Relaxed structures from a DFT study of cyclo[CH(SiI2)CHCHCHCH] adsorbed on Si-terminated tetragonal MoSi2(112)

They can include metastable forms and reference structures, such as a clean host or a free molecule. Learned potentials proposed many of the starting structures, and made any amorphous part.

A slab (C5H5I2Mo24Si61), relaxed in rev-vdW-DF2 with the first 48 atoms held:
97
Lattice="12.8556 0 0 -3.222 9.6417 0 0 0 25" pbc="T T F"
Si 3.178 3.18 6
Si 9.606 3.18 6
Si -0.039 6.394 6
Si 6.389 6.394 6
Si 3.172 9.608 6
Si 9.6 9.608 6
Si 5.609 2.397 6.673
Si 12.036 2.397 6.673
Si 2.392 5.611 6.673
Si 8.82 5.611 6.673
Si -0.825 8.825 6.673
Si 5.603 8.825 6.673
Mo 1.581 1.583 7.321
Mo 8.009 1.583 7.321
Mo 4.793 4.797 7.321
Mo 11.22 4.797 7.321
Mo 1.576 8.011 7.321
Mo 8.004 8.011 7.321
Si 3.982 0.769 7.968
Si 10.41 0.769 7.968
Si 0.765 3.983 7.968
Si 7.193 3.983 7.968
Si 3.977 7.197 7.968
Si 10.404 7.197 7.968
Si 3.196 3.199 8.641
Si 9.624 3.199 8.641
Si -0.02 6.413 8.641
Si 6.407 6.413 8.641
Si 3.191 9.627 8.641
Si 9.619 9.627 8.641
Mo 5.597 2.385 9.289
Mo 12.024 2.385 9.289
Mo 2.38 5.599 9.289
Mo 8.808 5.599 9.289
Mo -0.836 8.813 9.289
Mo 5.591 8.813 9.289
Si 1.57 1.571 9.937
Si 7.997 1.571 9.937
Si 4.781 4.785 9.937
Si 11.209 4.785 9.937
Si 1.564 7.999 9.937
Si 7.992 7.999 9.937
Si 4 0.787 10.609
Si 10.428 0.787 10.609
Si 0.784 4.001 10.609
Si 7.212 4.001 10.609
Si 3.995 7.215 10.609
Si 10.423 7.215 10.609
Mo 3.185 3.21 11.256
Mo 9.617 3.183 11.254
Mo -0.006 6.416 11.3
Mo 6.389 6.405 11.29
Mo 3.199 9.608 11.287
Mo 9.617 9.611 11.275
Si 12.04 2.397 11.838
Si 5.553 2.453 11.843
Si 2.41 5.6 11.907
Si 8.81 5.597 11.87
Si -0.822 8.814 11.882
Si 5.546 8.823 11.881
Si 8.136 1.55 12.62
Si 1.604 8.013 12.55
Si 1.586 1.573 12.699
Si 11.201 4.745 12.673
Si 8.053 8.005 12.652
Si 4.788 4.761 12.786
Mo 3.97 0.791 13.103
Mo 10.494 0.802 13.15
Mo 0.787 3.993 13.125
Mo 7.247 3.994 13.16
Mo -2.406 7.221 13.171
Mo 4.01 7.21 13.328
Si 3.23 3.102 13.892
Si 9.659 3.118 13.871
Si -0.185 6.202 13.922
Si 6.45 6.281 13.872
Si -3.195 9.573 13.886
Si 6.182 1.773 14.068
Si -0.616 2.325 14.304
Si 9.057 5.478 14.345
Si 6.076 8.625 14.332
Si 2.462 5.386 14.473
Si -0.71 8.912 14.464
Si 2.553 9.085 14.474
C 0.296 6.636 15.761
Si 4.13 7.017 15.837
C 0.24 8.148 16.034
C 1.68 6.098 16.168
C 1.736 8.563 16.172
H -0.523 6.097 16.273
C 2.464 7.309 16.712
H 1.851 9.425 16.849
H 1.632 5.27 16.89
H -0.302 8.373 16.968
I 5.746 8.809 17.049
I 5.028 4.959 17.061
H 2.549 7.297 17.81

A slab (C5H5I2Mo24Si61), relaxed in rev-vdW-DF2 with the first 48 atoms held:
97
Lattice="12.8556 0 0 -3.222 9.6417 0 0 0 25" pbc="T T F"
Si 3.178 3.18 6
Si 9.606 3.18 6
Si -0.039 6.394 6
Si 6.389 6.394 6
Si 3.172 9.608 6
Si 9.6 9.608 6
Si 5.609 2.397 6.673
Si 12.036 2.397 6.673
Si 2.392 5.611 6.673
Si 8.82 5.611 6.673
Si -0.825 8.825 6.673
Si 5.603 8.825 6.673
Mo 1.581 1.583 7.321
Mo 8.009 1.583 7.321
Mo 4.793 4.797 7.321
Mo 11.22 4.797 7.321
Mo 1.576 8.011 7.321
Mo 8.004 8.011 7.321
Si 3.982 0.769 7.968
Si 10.41 0.769 7.968
Si 0.765 3.983 7.968
Si 7.193 3.983 7.968
Si 3.977 7.197 7.968
Si 10.404 7.197 7.968
Si 3.196 3.199 8.641
Si 9.624 3.199 8.641
Si -0.02 6.413 8.641
Si 6.407 6.413 8.641
Si 3.191 9.627 8.641
Si 9.619 9.627 8.641
Mo 5.597 2.385 9.289
Mo 12.024 2.385 9.289
Mo 2.38 5.599 9.289
Mo 8.808 5.599 9.289
Mo -0.836 8.813 9.289
Mo 5.591 8.813 9.289
Si 1.57 1.571 9.937
Si 7.997 1.571 9.937
Si 4.781 4.785 9.937
Si 11.209 4.785 9.937
Si 1.564 7.999 9.937
Si 7.992 7.999 9.937
Si 4 0.787 10.609
Si 10.428 0.787 10.609
Si 0.784 4.001 10.609
Si 7.212 4.001 10.609
Si 3.995 7.215 10.609
Si 10.423 7.215 10.609
Mo 6.403 6.396 11.245
Mo 12.849 0.005 11.301
Mo 3.178 3.206 11.273
Mo 9.618 3.201 11.275
Mo -0.023 6.391 11.291
Mo 3.185 9.607 11.253
Si 5.646 2.345 11.838
Si 12.027 2.4 11.906
Si 2.335 5.634 11.865
Si 8.819 5.614 11.858
Si -0.814 8.823 11.889
Si 5.593 8.811 11.853
Si 1.597 1.606 12.542
Si 4.868 4.838 12.532
Si 11.207 4.813 12.742
Si 7.955 7.983 12.708
Si 7.978 1.578 12.762
Si 1.595 7.978 12.805
Mo 4.025 0.798 13.119
Mo 10.422 0.783 13.122
Mo 10.431 7.246 13.15
Mo 7.215 4.03 13.188
Mo 4.032 7.195 13.153
Mo 0.773 4.016 13.326
Si 9.573 3.203 13.866
Si 6.388 6.438 13.863
Si -0.043 6.465 13.896
Si 9.421 9.461 13.922
Si 3.108 9.612 13.882
Si 5.2 2.824 14.181
Si 2.987 5.08 14.2
Si 8.818 5.753 14.345
Si 5.505 9.013 14.326
Si 11.843 2.461 14.467
Si 2.716 2.556 14.464
Si -0.704 8.919 14.478
C 0.233 0.321 15.758
Si 0.618 4.232 15.851
C 1.746 0.287 16.026
C -0.317 1.707 16.152
C 2.148 1.794 16.163
H 9.344 9.145 16.287
C 0.881 2.518 16.681
H 11.715 1.654 16.879
H 2.995 1.914 16.857
I 2.521 5.619 17.035
H -1.241 9.401 16.966
I -1.399 5.11 17.121
H 0.873 2.603 17.78

A slab (C5H5I2Mo24Si61), relaxed in rev-vdW-DF2 with the first 48 atoms held:
97
Lattice="12.8556 0 0 -3.222 9.6417 0 0 0 25" pbc="T T F"
Si 3.178 3.18 6
Si 9.606 3.18 6
Si -0.039 6.394 6
Si 6.389 6.394 6
Si 3.172 9.608 6
Si 9.6 9.608 6
Si 5.609 2.397 6.673
Si 12.036 2.397 6.673
Si 2.392 5.611 6.673
Si 8.82 5.611 6.673
Si -0.825 8.825 6.673
Si 5.603 8.825 6.673
Mo 1.581 1.583 7.321
Mo 8.009 1.583 7.321
Mo 4.793 4.797 7.321
Mo 11.22 4.797 7.321
Mo 1.576 8.011 7.321
Mo 8.004 8.011 7.321
Si 3.982 0.769 7.968
Si 10.41 0.769 7.968
Si 0.765 3.983 7.968
Si 7.193 3.983 7.968
Si 3.977 7.197 7.968
Si 10.404 7.197 7.968
Si 3.196 3.199 8.641
Si 9.624 3.199 8.641
Si -0.02 6.413 8.641
Si 6.407 6.413 8.641
Si 3.191 9.627 8.641
Si 9.619 9.627 8.641
Mo 5.597 2.385 9.289
Mo 12.024 2.385 9.289
Mo 2.38 5.599 9.289
Mo 8.808 5.599 9.289
Mo -0.836 8.813 9.289
Mo 5.591 8.813 9.289
Si 1.57 1.571 9.937
Si 7.997 1.571 9.937
Si 4.781 4.785 9.937
Si 11.209 4.785 9.937
Si 1.564 7.999 9.937
Si 7.992 7.999 9.937
Si 4 0.787 10.609
Si 10.428 0.787 10.609
Si 0.784 4.001 10.609
Si 7.212 4.001 10.609
Si 3.995 7.215 10.609
Si 10.423 7.215 10.609
Mo 9.614 9.625 11.235
Mo 3.183 3.198 11.278
Mo 9.618 3.184 11.264
Mo -0.027 6.386 11.253
Mo 6.407 6.396 11.252
Mo 3.18 9.616 11.269
Si 8.811 5.62 11.835
Si -0.811 8.833 11.833
Si 5.591 2.385 11.864
Si 12.034 2.393 11.886
Si 2.345 5.635 11.856
Si 5.61 8.825 11.853
Si 4.906 4.793 12.576
Si 1.605 1.595 12.697
Si 8.009 1.559 12.736
Si 11.229 4.76 12.711
Si 7.996 7.974 12.746
Si 1.613 7.994 12.779
Mo -2.401 7.236 13.137
Mo 4.042 7.211 13.141
Mo 4.015 0.807 13.182
Mo 10.456 0.786 13.172
Mo 7.242 4.011 13.188
Mo 0.763 4.032 13.287
Si -0.011 6.421 13.797
Si 9.63 9.524 13.761
Si 9.671 3.085 13.868
Si 6.442 6.36 13.869
Si 3.214 9.575 13.877
Si 3.006 5.121 14.162
Si 5.698 2.38 14.317
Si 9.183 5.416 14.29
Si -0.639 8.748 14.319
Si 5.762 8.755 14.324
Si -0.456 2.075 14.525
Si 2.936 2.756 14.537
Si 0.53 4.533 15.743
C 0.007 1.895 16.45
C 2.389 2.406 16.424
C 0.824 0.663 16.706
C 2.146 0.948 16.711
C 1.008 3.022 16.78
H 2.947 0.238 16.924
I 2.136 6.235 16.902
H -2.831 9.317 16.873
H 11.93 1.952 17.031
H 3.204 2.836 17.03
I -1.645 5.16 16.988
H 0.977 3.264 17.857
